Relaxed structures: amorphous Ga30Ge8Se55S7

A learned potential made each cell by melting and quenching, and DFT then relaxed it at 0 K.

A cell of the glass, with its volume free (30 Ga, 8 Ge, 7 S and 55 Se atoms), relaxed in r2SCAN+rVV10:
100
Lattice="13.9444 0 0 0 13.9444 0 0 0 13.9444" pbc="T T T"
Se 9.684 6.517 0.08
Ga 8.932 12.174 0.171
S 9.436 9.849 0.278
Ga 7.126 9.575 0.392
Se 6.518 11.968 0.631
Se 11.642 3.152 1.014
Se 11.783 7.051 0.984
Ge 0.996 13.462 0.985
Se 13.701 11.298 1.134
Se 1.696 3.178 1.177
Se 5.652 7.815 1.172
Ga 6.394 3.497 1.467
Se 2.048 8.349 1.718
Se 5.26 1.609 2.282
Se 10.215 12.565 2.28
Ga 11.978 5.012 2.503
Ga 9.839 10.145 2.554
Ga 1.394 10.584 2.619
Se 7.35 5.132 2.839
Se 2.805 12.596 2.843
Se 13.379 0.478 2.924
Ga 3.995 7.738 3.108
Se 11.776 8.745 3.156
Se 0.152 4.993 3.473
Se 7.915 9.511 3.733
Ga 0.04 2.654 3.854
Se 3.588 5.565 3.915
S 10.358 5.273 4.147
Ga 6.53 1.588 4.185
Se 9.027 1.87 4.214
Ga 9.066 13.392 4.252
Ga 1.353 13.811 4.321
Se 6.645 13.035 4.406
Se 4.534 9.644 4.484
Ga 5.818 5.167 4.662
Se 0.547 9.987 4.812
S 1.999 2.024 4.945
Ga 11.014 7.336 4.958
Se 12.301 2.277 5.718
Ge 2.615 9.565 5.757
Se 10.345 12.021 5.81
Ga 8.585 10.276 5.876
Se 5.962 3.043 6.039
Ga 11.298 4.421 6.172
Se 6.362 6.86 6.318
Ga 8.322 2.545 6.511
Se 12.693 6.445 6.566
Se 0.478 13.161 6.567
Se 9.562 8.171 6.725
Ga 0.504 1.651 6.762
Ge 6.354 12.946 6.793
Se 4.323 0.186 6.939
Se 2.192 7.432 6.911
Se 6.75 10.717 7.374
Se 9.528 4.157 7.704
Ge 4.527 6.953 7.741
Se 7.927 0.484 7.921
Se 3.038 10.63 7.922
Ga 9.873 12.919 8.045
Ga 2.488 13.018 7.97
Ga 11.555 7.957 8.113
Se 12.976 9.971 8.108
S 1.308 2.702 8.467
Ga 1.263 9.062 8.596
Se 3.991 5.053 9.028
Se 11.524 0.168 9.254
Se 5.131 8.451 9.486
Se 9.418 11.104 9.533
Se 0.089 5.577 9.611
Se 5.722 2.317 10.217
Se 2.278 13.505 10.326
Ga 1.096 1.728 10.502
Se 10.981 7.822 10.479
Se 6.01 12.542 10.519
Ga 12.65 9.635 10.556
Ge 5.018 6.423 10.694
Ge 10.739 12.54 10.876
Ga 12.108 5.637 11.045
Se 1.068 9.096 11.008
Ga 4.567 0.431 11.064
S 10.511 4.091 11.221
Se 7.153 5.75 11.37
Ga 1.175 6.689 11.37
Se 2.382 3.538 11.475
Se 12.42 11.417 12.048
Se 13.238 1.522 12.057
Ga 6.459 3.543 12.082
S 6.733 9.334 12.1
Ge 5.618 11.217 12.346
Se 3.325 6.638 12.502
Se 9.471 13.758 12.458
Se 3.396 10.876 13.05
Se 13.496 5.808 13.099
Se 4.013 0.444 13.387
Ge 3.244 2.646 13.442
Ga 10.014 4.158 13.408
Ga 13.81 3.245 13.565
Se 8.087 2.704 13.734
S 4.919 4.171 13.747
Ga 3.721 8.692 13.893

A cell of the glass, with its volume free (30 Ga, 8 Ge, 7 S and 55 Se atoms), relaxed in r2SCAN+rVV10:
100
Lattice="13.9206 0 0 0 13.9206 0 0 0 13.9206" pbc="T T T"
Ga 12.017 2.524 0.18
Se 2.326 1.677 0.334
Ga 7.259 4.729 0.284
Ge 1.474 3.875 0.416
Se 8.223 9.309 0.404
Se 12.1 8.218 1.079
Ga 4.093 6.71 1.19
Se 1.991 8.094 1.257
Se 3.752 11.959 1.295
Se 9.979 1.821 1.377
Se 13.224 4.151 1.379
Se 9.181 5.667 1.475
Se 10.376 11.792 1.846
Se 3.204 4.627 1.891
Ge 6.047 1.254 2.115
Ga 8.126 7.67 2.233
Se 0.327 11.686 2.186
Se 6.435 3.667 2.283
Ga 2.394 10.291 2.265
Ga 12.111 10.231 2.363
Se 5.732 7.76 2.769
Se 6.652 11.217 2.908
Ge 8.852 3.481 3.13
Se 4.011 0.855 3.161
Ga 8.935 10.982 3.523
S 7.586 0.799 3.68
Se 0.568 6.724 3.893
Se 12.049 0.104 3.984
Se 9.489 8.583 4.028
Ge 13.33 12.092 4.381
Se 1.242 2.956 4.489
Se 2.997 9.978 4.685
S 12.464 10.113 4.727
Ga 5.627 0.717 4.921
Ga 5.486 10.649 4.861
Ga 6.053 7.026 5.068
Ga 13.65 1.34 5.271
Ge 0.089 4.853 5.269
Se 7.849 5.519 5.329
Ga 2.194 7.707 5.32
Se 11.649 4.854 5.403
Se 3.933 6.011 5.592
Se 1.316 13.3 5.645
Se 9.416 11.545 5.91
Ga 8.585 9.277 6.214
Se 4.899 2.512 6.285
S 6.287 8.993 6.342
Se 5.364 12.645 6.286
Ga 7.697 12.852 7.027
Se 8.4 1.205 7.204
Se 12.369 1.672 7.332
S 0.797 7.577 7.296
Ga 11.597 3.998 7.614
Ge 0.874 5.291 7.57
Ga 8.456 5.774 7.612
Se 9.732 7.938 7.921
Se 1.924 13.903 7.908
Ge 6.331 1.954 8.018
Ga 4.126 6.012 8.036
Se 2.673 4.216 8.598
Se 9.585 4.082 8.788
Ga 13.764 0.694 9.029
Se 6.409 5.822 9.024
Se 0.494 10.554 9.042
S 13.111 5.092 9.092
Se 4.429 10.995 9.07
Se 8.04 11.847 9.145
Se 3.81 7.886 9.393
Ga 1.531 8.342 9.37
Ga 2.356 12.001 9.549
Se 5.189 0.779 9.806
Se 6.206 3.556 9.765
Se 12.314 13.045 9.938
Ge 5.979 12.473 10.04
Ga 9.283 8.6 10.275
S 1.073 1.94 10.522
Se 6.984 9.119 10.69
Ga 13.803 3.844 11.033
Ga 13.186 10.079 11.181
Se 0.108 7.757 11.303
Se 10.748 10.269 11.423
Ga 11.447 0.605 11.577
Se 2.721 13.143 11.619
Se 11.58 3.157 11.725
Se 9.22 13.892 11.766
Se 9.593 6.801 11.949
Se 3.727 9.247 12.143
Se 1.612 4.97 12.251
Se 8.126 3.604 12.371
Se 6.303 11.954 12.397
Ga 1.017 0.729 12.554
Ga 7.368 7.804 12.617
Ga 1.512 9.036 12.931
S 0.236 10.898 13.024
Ga 3.937 11.418 12.954
Se 5.583 6.221 13.176
Ga 8.511 1.496 13.374
Ga 10.441 8.696 13.375
Se 12.815 0.226 13.596
Se 6.212 0.65 13.737

A cell of the glass, with its volume free (30 Ga, 8 Ge, 7 S and 55 Se atoms), relaxed in r2SCAN+rVV10:
100
Lattice="13.7457 0 0 0 13.7457 0 0 0 13.7457" pbc="T T T"
Ge 9.661 5.008 0.134
S 3.173 6.669 0.213
Se 7.873 6.464 0.301
Se 13.472 9.015 0.313
Ga 6.493 2.829 0.392
Ge 2.079 8.576 0.368
Se 11.188 11.666 0.542
Se 6.067 0.521 0.553
Ge 0.42 1.121 1.205
S 2.355 2.378 1.263
Se 6.033 8.9 1.379
Se 5.666 11.224 1.531
S 10.923 7.823 1.705
Se 1.021 12.562 1.725
Ga 8.535 8.111 2.072
Se 10.418 4.316 2.433
Se 0.383 5.907 2.376
Se 2.565 9.447 2.532
Ga 11.114 10.002 2.517
Ga 6.117 1.079 2.842
Se 6.323 3.525 2.79
Ga 1.172 3.648 2.959
Se 13.197 2.01 3.142
Ga 11.816 6.294 3.145
Se 8.896 10.312 3.068
Ga 5.629 8.088 3.628
Ga 2.06 7.306 3.749
Ga 8.28 4.629 3.766
Ga 5.943 11.865 3.812
Se 4.214 13.637 3.841
Se 4.208 6.292 3.895
Se 11.133 13.166 3.863
Se 13.069 9.968 3.959
Se 7.851 13.66 4.068
Se 7.941 6.973 4.156
Ge 13.534 12.65 4.301
Se 2.943 3.556 4.498
Se 6.153 9.915 5.229
Se 11.342 6.727 5.513
Se 2.357 10.788 5.491
Ga 12.056 9.059 5.94
Ga 7.805 1.334 6.036
Se 8.98 3.601 5.951
Se 13.043 3.418 6.066
Se 1.397 7.256 6.089
Ga 10.755 12.477 6.054
Ga 4.206 0.341 6.249
Ge 1.594 2.872 6.28
Ga 13.4 5.722 6.532
Se 1.867 0.577 6.567
Se 5.691 2.269 6.789
Se 10.057 10.246 6.796
Ga 4.362 10.607 6.753
Se 6.261 6.552 7.05
S 9.387 0.208 7.348
Ga 0.951 11.097 7.37
Se 12.796 12.727 7.375
Se 5.455 12.558 7.534
Ga 7.92 5.049 7.771
Se 2.616 4.233 7.952
Se 13.33 9.17 8.049
S 3.951 8.985 8.381
Se 9.771 6.477 8.649
Ga 11.615 10.818 8.746
Se 7.705 10.547 9.003
Ga 5.38 7.321 9.083
Se 2.182 12.111 9.117
Se 13.246 5.71 9.159
Ga 8.684 12.827 9.224
Ga 5.81 2.051 9.251
Se 0.111 1.653 9.445
Ge 0.966 3.827 9.648
Se 10.653 2.747 9.739
Se 3.492 1.88 9.769
Se 6.987 4.139 9.852
Ga 8.948 8.395 9.895
S 4.103 5.807 10.105
Ga 3.302 10.289 10.14
Ga 11.098 5.008 10.241
Se 10.802 12.589 10.377
Se 7.271 0.548 10.568
Ga 8.624 2.644 10.853
Se 11.013 9.016 10.889
Se 6.855 7.897 11.056
Ge 6.78 10.327 11.226
Ga 0.689 0.549 11.499
Se 1.904 8.808 11.505
Se 0.478 11.872 11.549
Ga 2.842 6.588 11.713
Se 4.784 11.343 11.702
Se 3.173 0.798 11.914
Se 1.351 4.512 11.919
Ga 10.211 10.917 12.112
Se 11.492 5.66 12.543
Se 5.141 4.172 12.796
Ga 3.095 3.025 12.897
S 8.102 10.979 12.86
Se 12.901 1.515 13.062
Se 8.856 2.776 13.324
Ge 13.502 11.386 13.741

A cell of the glass, with its volume free (30 Ga, 8 Ge, 7 S and 55 Se atoms), relaxed in r2SCAN+rVV10:
100
Lattice="13.868 0 0 0 13.868 0 0 0 13.868" pbc="T T T"
Se 1.21 2.333 0.238
Se 3.119 9.566 0.187
Se 6.535 11.546 0.152
Ga 1.15 13.848 0.157
Se 2.826 5.528 0.323
Se 10.973 7.995 0.326
Ge 8.906 9.59 0.344
Ga 13.221 8.803 0.47
Se 7.73 1.692 0.554
Ga 5.616 2.844 0.852
Se 13.255 11.067 0.899
Ga 7.43 6.333 1.033
Se 11.281 1.861 1.276
Ga 2.694 7.585 1.614
Se 9.567 11.504 1.828
Se 3.969 1.598 1.949
Ge 9.322 3.425 1.989
S 5.972 4.866 2.027
Ga 13.085 5.565 2.284
Se 0.386 7.71 2.424
Se 8.089 8.158 2.41
Ga 10.512 7.631 2.686
Ga 11.774 10.855 2.724
Se 0.457 0.016 2.791
Ga 12.949 2 3.058
S 11.051 5.483 3.236
Se 0.697 3.885 3.292
S 4.093 7.96 3.443
Se 5.773 11.979 3.424
Ga 5.101 0.474 3.696
Ga 8.227 11.475 3.902
S 1.632 10.902 3.972
Se 12.563 12.778 4.136
Ga 6.384 4.035 4.172
Se 11.472 9.097 4.259
Se 7.113 1.701 4.365
Se 3.956 4.164 4.437
Se 9.539 13.201 4.826
Ga 2.639 9.166 4.994
Se 12.041 2.182 5.267
Ga 3.71 6.41 5.265
Se 8.039 5.155 5.379
Se 7.596 9.615 5.381
Se 3.618 0.364 5.577
Ge 13.756 3.761 5.617
Ga 5.672 11.06 5.683
Ge 0.386 11.626 5.654
Se 1.552 7.18 5.843
Ga 3.525 2.622 6.266
Ga 6.767 1.274 6.769
Se 12.855 5.69 6.782
Se 3.875 10.078 6.821
Se 13.517 9.886 7.031
Ga 8.807 12.799 7.031
Se 1.084 13.487 7.02
Se 10.147 7.603 7.127
Ga 6.556 5.125 7.213
Se 5.037 6.97 7.2
Se 1.483 3.283 7.301
Se 6.41 12.757 7.362
S 10.202 11.185 7.668
Se 8.965 1.195 7.913
Se 5.421 2.97 7.879
Se 11.46 4.153 8.006
Ge 7.964 8.21 8.091
Se 13.059 13.325 8.517
Ge 10.09 6.022 8.85
Ga 13.562 10.981 9.175
Se 7.698 5.891 9.266
Ge 9.924 10.733 9.78
Se 2.422 0.914 10.141
Se 2.033 10.702 10.059
Ga 8.077 0.867 10.182
S 8.563 9.03 10.197
Ga 12.61 4.483 10.28
Se 1.073 4.815 10.449
Ga 0.125 0.804 10.501
Se 8.902 3.006 10.718
Se 3.707 7.269 10.676
Se 11.954 10.145 10.755
Se 5.421 10.305 10.834
Se 11.11 6.257 10.925
Se 5.903 0.378 11.044
Se 12.135 2.229 11.186
Se 9.05 12.563 11.208
Ga 2.15 12.743 11.409
Ge 6.656 12.115 11.705
Ga 2.359 8.91 11.776
Se 0.169 8.033 12.187
Se 13.606 12.99 12.234
Se 5.362 3.747 12.399
Ga 4.569 6.087 12.543
Ga 0.918 5.756 12.607
Ga 7.799 3.407 12.706
Ga 5.403 9.604 13.147
S 6.356 7.421 13.151
Ga 12.866 2.723 13.478
Se 3.253 12.908 13.494
Se 12.731 5.125 13.77
Se 9.176 5.057 13.853

A cell of the glass, with its volume free (30 Ga, 8 Ge, 7 S and 55 Se atoms), relaxed in r2SCAN+rVV10:
100
Lattice="13.8411 0 0 0 13.8411 0 0 0 13.8411" pbc="T T T"
Se 7.634 3.325 0.036
Ga 1.238 5.607 0.152
Se 2.591 3.652 0.292
Ga 3.944 12.756 0.331
Se 13.557 8.307 0.418
Se 5.025 1.085 0.519
S 1.266 11.001 0.521
Ga 9.827 2.428 0.588
Ga 12.107 13.44 0.637
Se 13.765 1.412 0.82
Se 3.404 7.325 0.832
Se 5.018 10.769 0.902
Ga 2.991 9.601 1.345
Se 9.974 0.243 1.437
Se 1.915 12.834 1.689
Se 7.911 7.346 1.947
Ga 6.388 2.507 2.047
Se 10.295 4.133 2.312
Ga 13.638 9.84 2.275
Ga 10.489 10.356 2.346
Ge 3.238 3.656 2.556
Se 0.428 5.979 2.648
Se 12.367 11.936 2.561
S 5.329 4.344 2.755
Se 13.151 1.887 3.12
Se 8.305 11.209 3.118
Ga 12.575 4.312 3.213
Ga 7.125 9.075 3.259
S 3.137 1.595 3.49
Se 11.643 8.562 3.476
Se 7.566 1.215 3.574
Se 1.882 9.534 3.607
Ga 2.54 11.873 3.922
Se 2.203 5.261 4.011
Ga 9.165 2.845 4.157
Se 4.725 12.583 4.388
Ga 1.275 1.434 4.747
Se 5.438 8.618 4.774
Se 10.756 1.266 5.41
Se 8.473 4.746 5.408
S 12.016 4.958 5.396
Ga 8.932 10.992 5.473
Se 0.96 12.928 5.455
Ga 11.369 9.274 5.826
Ga 5.144 10.76 5.793
Se 9.001 8.577 6.059
Se 11.112 11.626 6.087
Se 4.584 3.758 6.208
Ga 12.212 2.937 6.529
Ge 0.233 5.831 6.487
Se 0.718 2.61 6.743
Ge 6.897 3.696 6.742
Se 13.242 8.34 7.009
Se 7.144 11.678 6.989
Se 7.293 1.366 7.159
Se 3.115 10.353 7.158
Ge 9.592 1.432 7.589
Ga 2.091 12.625 7.715
Se 3.069 6.702 8.141
Ga 8.005 9.672 8.065
S 3.658 0.296 8.165
Ge 4.464 4.661 8.409
Se 10.968 3 8.583
Se 6.146 8.188 8.575
Se 10.109 6.432 8.721
Se 6.785 4.727 8.875
Se 13.374 5.25 8.923
Ga 3.863 8.968 8.987
Ga 12.244 7.483 9.088
Se 0.23 12.185 9.128
Se 9.702 13.364 9.241
Ga 1.765 5.425 9.84
Se 3.076 3.453 9.857
Se 9.433 9.969 9.93
Ga 4.293 13.493 10.199
Ge 9.162 7.642 10.429
Se 5.752 11.563 10.354
Ge 7.446 13.194 10.368
Se 6.177 1.431 10.521
Se 12.749 9.127 10.702
Se 0.303 2.103 10.859
Ge 6.788 7.607 10.88
Ga 0.454 13.577 11
Se 3.399 9.688 11.161
Ga 10.477 0.217 11.564
Se 5.346 5.912 11.567
Se 1.491 6.735 11.787
Se 10.611 2.559 12.105
Se 2.795 13.592 12.092
S 12.298 12.772 12.236
Ga 3.721 7.552 12.281
S 6.692 9.14 12.479
Se 9.971 6.876 12.575
Se 8.399 13.179 12.608
Ga 12.975 2.891 12.74
Ga 6.843 1.288 12.841
Ga 11.729 8.65 12.781
Se 12.742 5.061 13.507
Ga 8.428 8.432 13.75
Se 10.092 10.263 13.802
